Orthorhombic Rb3CuI2 from first principles

Rb3CuI2 was modelled from Rb3AuI2 (Immm; itself a constructed crystal) by replacing Au by Cu.

We optimised the atoms and lattice with plane-wave HSE06 in our DFT code, keeping the symmetry. We then ran HLE17 (VASP) on the result. For comparison we relaxed it with r2SCAN (our DFT code) and the machine-learned potential PET-MAD-S 1.6.

Computing times, on virtual CPUs of a shared AMD EPYC server
Method | k-points | One run
HSE06 (our DFT code) | 5×5×5 | 44 s on 4 CPUs
r2SCAN (our DFT code) | 5×5×5 | 50 s on 1 CPU
LAK (VASP) | 5×5×5 | not given
HLE17 (VASP) | 5×5×5 | not given
HSE03 (our DFT code) | 3×3×3 | 56 s on 1 CPU
PET-MAD-S 1.6 | n/a | under 1 s on 1 CPU
One run is the wall time to compute the 6-atom cell from scratch, at fixed geometry with those k-points, plus any analysis of its bands, orbitals and charges, which differs between methods. Semilocal runs correct the energies, forces and stresses of HSE03 (our DFT code) for a coarse k-mesh, and a single run's time leaves them out.

Spin-orbit coupling is left out of the properties listed below, though the crystal holds I. The formation energy's elemental references include the I2 molecule. HLE17 is the meta-GGA TPSS with its exchange raised by a quarter and its correlation halved, for band gaps.

Property | Method and value
Band gap (eV) | HSE06 gives 2.67, r2SCAN gives 2.62, HLE17 gives 2.78
Formation energy (eV/atom) | HSE06 gives −0.973, r2SCAN gives −1.011, PET-MAD-S 1.6 gives −1.012
Volume per atom (Å³) | HSE06 gives 50.61, r2SCAN gives 48.84, PET-MAD-S 1.6 gives 48.30
Bulk modulus (GPa) | PET-MAD-S 1.6 gives 9
Harmonic-mean hole mass (m_e) | HLE17 gives 2.42
Shear modulus (GPa) | PET-MAD-S 1.6 gives 5
Debye temperature from elasticity (K) | PET-MAD-S 1.6 gives 109

Local-orbital PBEsol in the program SIESTA disagrees on the harmonic-mean hole mass, giving 1.71 m_e.

At 0 K, HSE06 finds no imaginary vibration at the zone centre.

The crystal is orthorhombic (Immm). Its primitive cell in extended XYZ format, in Å:
6
Lattice="-5.2176 0 0 0 7.406 0 2.6088 -3.703 -7.859" pbc="T T T"
Rb 0 0 0
Rb -2.609 3.703 -2.578
Rb 0 0 -5.281
I 0 3.703 -5.229
I -2.609 0 -2.63
Cu 0 3.703 0